Relaxed surfaces of TaNi5Be2 (P4/mmm)

Miller indices refer to the conventional cell with roughly a = 3.6 Å, c = 6.3 Å. A slab's termination, or an adsorbate's site, needn't be the most stable one. Unless it was free, the lattice is the bulk crystal's, which may come from another functional.

A (112) slab (12 Be, 30 Ni and 6 Ta atoms), relaxed in r2SCAN:
48
Lattice="5.1236 0 0 0 8.1402 0 0 0 25.1513" pbc="T T F"
Be 2.562 0.88 7.512
Ni 1.284 2.785 7.52
Ni 3.84 2.785 7.52
Be 0 0.828 7.59
Ni 2.562 5.006 7.646
Ta 0 5.014 7.688
Ni 1.321 7.168 7.787
Ni 3.803 7.168 7.787
Ni 1.279 1.121 9.43
Ni 3.845 1.121 9.43
Ta 2.562 3.354 9.517
Be 0 7.382 9.498
Ni 0 3.344 9.622
Be 2.562 7.393 9.594
Ni 1.27 5.536 9.799
Ni 3.853 5.536 9.799
Ni 1.268 7.621 11.416
Ni 3.855 7.621 11.416
Ta 0 1.688 11.594
Ni 2.562 1.701 11.583
Be 0 5.755 11.605
Be 2.562 5.773 11.617
Ni 1.29 3.901 11.736
Ni 3.833 3.901 11.736
Ni 1.272 6.008 13.415
Ni 3.852 6.008 13.415
Be 0 4.136 13.534
Be 2.562 4.153 13.546
Ni 0 0.068 13.568
Ta 2.562 0.08 13.558
Ni 1.293 2.288 13.735
Ni 3.83 2.288 13.735
Ni 1.292 4.372 15.353
Ni 3.832 4.372 15.353
Ni 2.562 6.565 15.529
Be 0 2.516 15.557
Ta 0 6.554 15.634
Ni 1.283 0.648 15.721
Ni 3.84 0.648 15.721
Be 2.562 2.527 15.653
Ni 1.241 2.74 17.364
Ni 3.883 2.74 17.364
Ni 0 4.903 17.505
Ta 2.562 4.894 17.463
Be 0 0.889 17.639
Be 2.562 0.94 17.562
Ni 1.278 7.123 17.631
Ni 3.845 7.123 17.631

A (001) slab (4 Be, 10 Ni and 2 Ta atoms), relaxed in r2SCAN with the first 8 atoms held:
16
Lattice="3.6229 0 0 0 3.6229 0 0 0 26.2062" pbc="T T F"
Ta 0 0 10.613
Ni 1.811 1.811 10.613
Ni 1.811 0 12.431
Ni 0 1.811 12.431
Be 0 0 13.775
Be 1.811 1.811 13.775
Ni 1.811 0 15.12
Ni 0 1.811 15.12
Be 0 0 7.545
Be 1.811 1.811 7.577
Ni 1.811 0 8.753
Ni 0 1.811 8.753
Ni 1.811 1.811 16.913
Ta 0 0 16.981
Ni 1.811 0 18.659
Ni 0 1.811 18.659

A (100) slab (6 Be, 15 Ni and 3 Ta atoms), relaxed in r2SCAN with the first 8 atoms held:
24
Lattice="3.6229 0 0 0 6.3255 0 0 0 23.9573" pbc="T T F"
Ta 0 0 11.073
Ni 1.811 1.818 11.073
Be 0 3.163 11.073
Ni 1.811 4.507 11.073
Ni 1.811 0 12.884
Ni 0 1.818 12.884
Be 1.811 3.163 12.884
Ni 0 4.507 12.884
Be 0 3.163 7.241
Ta 0 0 7.419
Ni 1.811 1.85 7.571
Ni 1.811 4.476 7.571
Ni 1.811 0 9.204
Ni 0 1.807 9.242
Ni 0 4.518 9.242
Be 1.811 3.163 9.339
Ni 1.811 1.814 14.669
Be 0 3.163 14.74
Ni 1.811 4.511 14.669
Ta 0 0 14.772
Ni 1.811 0 16.447
Ni 0 1.844 16.437
Ni 0 4.482 16.437
Be 1.811 3.163 16.45

A (113) slab (28 Be, 70 Ni and 14 Ta atoms), relaxed in r2SCAN:
112
Lattice="5.1236 0 0 0 19.9075 0 0 0 26.2959" pbc="T T F"
Be 0 2.31 7.598
Be 2.562 2.374 7.712
Ni 1.253 4.079 7.708
Ni 3.87 4.079 7.708
Ni 1.283 13.933 7.816
Ni 3.841 13.933 7.816
Ni 2.562 16.042 8.342
Ni 0 6.15 8.352
Ta 2.562 6.157 8.369
Ta 0 15.982 8.397
Be 2.562 0.037 8.923
Ni 1.244 8.212 8.908
Ni 3.88 8.212 8.908
Ni 1.322 18.092 8.917
Ni 3.802 18.092 8.917
Be 2.562 10.037 9.013
Be 0 10.067 8.974
Be 0 19.9 8.971
Ni 1.258 1.854 9.311
Ni 3.866 1.854 9.311
Ni 1.283 11.891 9.347
Ni 3.84 11.891 9.347
Ta 0 4.095 9.821
Ta 2.562 14.044 9.846
Ni 2.562 4.05 9.894
Ni 0 14.008 9.973
Ni 1.295 6.168 10.538
Ni 3.828 6.168 10.538
Be 2.562 8.042 10.63
Ni 1.265 16.118 10.583
Ni 3.858 16.118 10.583
Be 0 17.967 10.625
Be 0 8.025 10.709
Be 2.562 17.957 10.723
Ni 1.284 9.893 10.905
Ni 3.839 9.893 10.905
Ni 1.275 19.826 10.906
Ni 3.848 19.826 10.906
Ta 2.562 2.034 11.53
Ni 0 2.059 11.514
Ta 0 11.993 11.502
Ni 2.562 12.025 11.565
Ni 1.277 4.177 12.088
Ni 3.846 4.177 12.088
Ni 1.285 14.131 12.147
Ni 3.838 14.131 12.147
Be 2.562 6.033 12.348
Be 0 6.037 12.359
Be 0 15.971 12.391
Be 2.562 15.973 12.383
Ni 1.286 7.889 12.532
Ni 3.837 7.889 12.532
Ni 1.269 17.838 12.561
Ni 3.855 17.838 12.561
Ta 0 0.064 13.148
Ni 2.562 0.064 13.148
Ni 0 10.018 13.148
Ta 2.562 10.018 13.148
Ni 1.269 2.197 13.735
Ni 3.855 2.197 13.735
Ni 1.286 12.146 13.764
Ni 3.837 12.146 13.764
Be 0 4.065 13.905
Be 2.562 4.062 13.913
Be 0 13.998 13.937
Be 2.562 14.002 13.948
Ni 1.285 5.905 14.149
Ni 3.838 5.905 14.149
Ni 1.277 15.859 14.208
Ni 3.846 15.859 14.208
Ni 2.562 8.01 14.731
Ta 0 8.043 14.794
Ni 0 17.976 14.782
Ta 2.562 18.001 14.766
Ni 1.275 0.209 15.39
Ni 3.848 0.209 15.39
Ni 1.284 10.142 15.391
Ni 3.839 10.142 15.391
Be 2.562 2.078 15.573
Be 0 12.01 15.587
Be 0 2.068 15.671
Ni 1.265 3.917 15.713
Ni 3.858 3.917 15.713
Be 2.562 11.993 15.666
Ni 1.295 13.867 15.758
Ni 3.828 13.867 15.758
Ni 0 6.027 16.323
Ta 2.562 5.991 16.45
Ni 2.562 15.985 16.402
Ta 0 15.94 16.475
Ni 1.283 8.144 16.949
Ni 3.84 8.144 16.949
Ni 1.258 18.181 16.985
Ni 3.866 18.181 16.985
Be 0 0.136 17.325
Be 0 9.968 17.322
Be 2.562 9.998 17.283
Be 2.562 0.091 17.373
Ni 1.322 1.943 17.379
Ni 3.802 1.943 17.379
Ni 1.244 11.823 17.388
Ni 3.88 11.823 17.388
Ta 0 4.053 17.899
Ni 0 13.885 17.944
Ta 2.562 13.878 17.927
Ni 2.562 3.993 17.954
Ni 1.283 6.102 18.48
Ni 3.841 6.102 18.48
Ni 1.253 15.957 18.588
Ni 3.87 15.957 18.588
Be 2.562 17.662 18.584
Be 0 17.725 18.698

A (111) slab (20 Be, 50 Ni and 10 Ta atoms), relaxed in r2SCAN:
80
Lattice="5.1236 0 0 0 13.6491 0 0 0 26.7723" pbc="T T F"
Be 0 2.811 7.589
Be 2.562 2.825 7.642
Ni 1.256 1.186 8.2
Ni 3.868 1.186 8.2
Ni 1.327 8.038 8.285
Ni 3.796 8.038 8.285
Ta 2.562 12.684 8.649
Ni 0 12.751 8.63
Ni 2.562 5.918 8.678
Ta 0 5.993 8.724
Ni 1.289 10.543 9.035
Ni 3.834 10.543 9.035
Ni 1.268 3.761 9.102
Ni 3.855 3.761 9.102
Be 0 1.985 9.843
Be 2.562 1.968 9.771
Be 0 8.841 9.796
Be 2.562 8.883 9.887
Ni 1.297 0.235 10.529
Ni 3.827 0.235 10.529
Ni 1.268 7.1 10.593
Ni 3.856 7.1 10.593
Ta 0 11.688 10.852
Ni 0 4.938 11.028
Ta 2.562 4.945 10.965
Ni 2.562 11.703 10.974
Ni 1.294 2.764 11.502
Ni 3.83 2.764 11.502
Ni 1.262 9.565 11.554
Ni 3.861 9.565 11.554
Be 0 1.024 12.178
Be 2.562 1.014 12.188
Be 0 7.851 12.28
Be 2.562 7.871 12.269
Ni 1.273 12.91 12.829
Ni 3.851 12.91 12.829
Ni 1.288 6.106 12.915
Ni 3.836 6.106 12.915
Ta 0 3.94 13.386
Ni 2.562 3.94 13.386
Ni 0 10.764 13.386
Ta 2.562 10.764 13.386
Ni 1.288 1.773 13.857
Ni 3.836 1.773 13.857
Ni 1.273 8.619 13.943
Ni 3.851 8.619 13.943
Be 0 0.029 14.492
Be 2.562 0.008 14.504
Be 0 6.855 14.594
Be 2.562 6.865 14.584
Ni 1.262 11.963 15.219
Ni 3.861 11.963 15.219
Ni 1.294 5.116 15.271
Ni 3.83 5.116 15.271
Ni 0 2.941 15.744
Ta 2.562 2.934 15.807
Ni 2.562 9.825 15.798
Ta 0 9.84 15.92
Ni 1.268 0.779 16.179
Ni 3.856 0.779 16.179
Ni 1.297 7.644 16.243
Ni 3.827 7.644 16.243
Be 0 5.894 16.929
Be 2.562 12.645 16.885
Be 2.562 5.911 17.001
Be 0 12.687 16.976
Ni 1.268 4.119 17.67
Ni 3.855 4.119 17.67
Ni 1.289 10.985 17.737
Ni 3.834 10.985 17.737
Ta 0 1.887 18.048
Ni 2.562 1.961 18.094
Ni 0 8.778 18.142
Ta 2.562 8.844 18.123
Ni 1.327 13.49 18.487
Ni 3.796 13.49 18.487
Ni 1.256 6.694 18.573
Ni 3.868 6.694 18.573
Be 2.562 5.054 19.131
Be 0 5.069 19.183
